Relaxed surfaces of Zn2CdMgSe4 (I-4)

Miller indices refer to the conventional cell with roughly a = 5.8 Å, c = 11.6 Å. A slab's termination, or an adsorbate's site, needn't be the most stable one. Unless it was free, the lattice is the bulk crystal's, which may come from another functional.

A (102) slab (5 Cd, 5 Mg, 20 Se and 10 Zn atoms), relaxed in r2SCAN+rVV10 with the first 8 atoms held:
40
Lattice="5.851 0 0 0 16.4365 0 0 0 22.7788" pbc="T T F"
Se 1.428 0.086 11.299
Se 1.592 4.084 11.32
Zn 2.926 2.026 11.367
Zn 2.926 6.135 11.367
Mg 2.926 10.245 11.367
Se 1.334 12.252 11.369
Cd 2.926 14.354 11.367
Se 1.498 8.12 11.48
Se 1.531 8.247 7.021
Se 1.338 4.288 7.062
Se 1.238 16.407 7.105
Se 1.324 12.229 7.191
Cd 2.532 2.107 7.719
Zn 2.536 10.27 7.749
Mg 2.551 14.356 7.69
Zn 2.523 6.219 7.756
Mg 0.024 4.124 9.244
Cd 0.072 8.239 9.209
Zn 0.035 12.328 9.243
Zn 0.061 16.429 9.222
Se 4.304 6.147 9.349
Se 4.373 10.378 9.274
Se 4.528 14.383 9.26
Se 4.47 1.983 9.436
Se 4.395 6.207 13.346
Se 4.299 1.957 13.389
Se 4.537 10.217 13.372
Cd 0.069 4.047 13.522
Zn 0.048 8.159 13.502
Zn 0.043 12.264 13.502
Se 4.44 14.255 13.513
Mg 0.022 16.377 13.488
Zn 2.528 14.348 14.946
Zn 2.525 1.951 14.99
Cd 2.53 10.213 15.02
Mg 2.559 6.073 15.068
Se 1.201 8.098 15.636
Se 1.306 12.409 15.57
Se 1.454 16.364 15.596
Se 1.461 3.926 15.746

A (110) slab (3 Cd, 3 Mg, 12 Se and 6 Zn atoms), relaxed in r2SCAN+rVV10 with the first 8 atoms held:
24
Lattice="7.1009 0 0 -2.2798 6.725 0 0 0 24.9058" pbc="T T F"
Se 3.57 2.449 11.327
Zn 3.55 0 11.443
Mg -1.14 3.362 11.443
Se -1.043 5.92 11.56
Se 2.485 5.997 13.446
Zn 0 0 13.512
Cd 2.411 3.362 13.512
Se -0.061 2.446 13.578
Se -1.172 5.867 7.03
Se 3.556 2.662 7.233
Mg 3.272 0.208 7.721
Zn 5.657 3.637 7.787
Se 0.094 2.613 9.325
Zn 2.458 3.335 9.29
Cd -2.228 6.687 9.293
Se 2.392 5.792 9.475
Se -1.085 5.791 15.428
Mg 1.293 6.703 15.645
Se 3.674 2.543 15.691
Zn -1.085 3.341 15.659
Zn 2.112 3.624 17.139
Cd 6.792 0.229 17.188
Se -0.004 2.723 17.741
Se 2.28 5.872 17.845
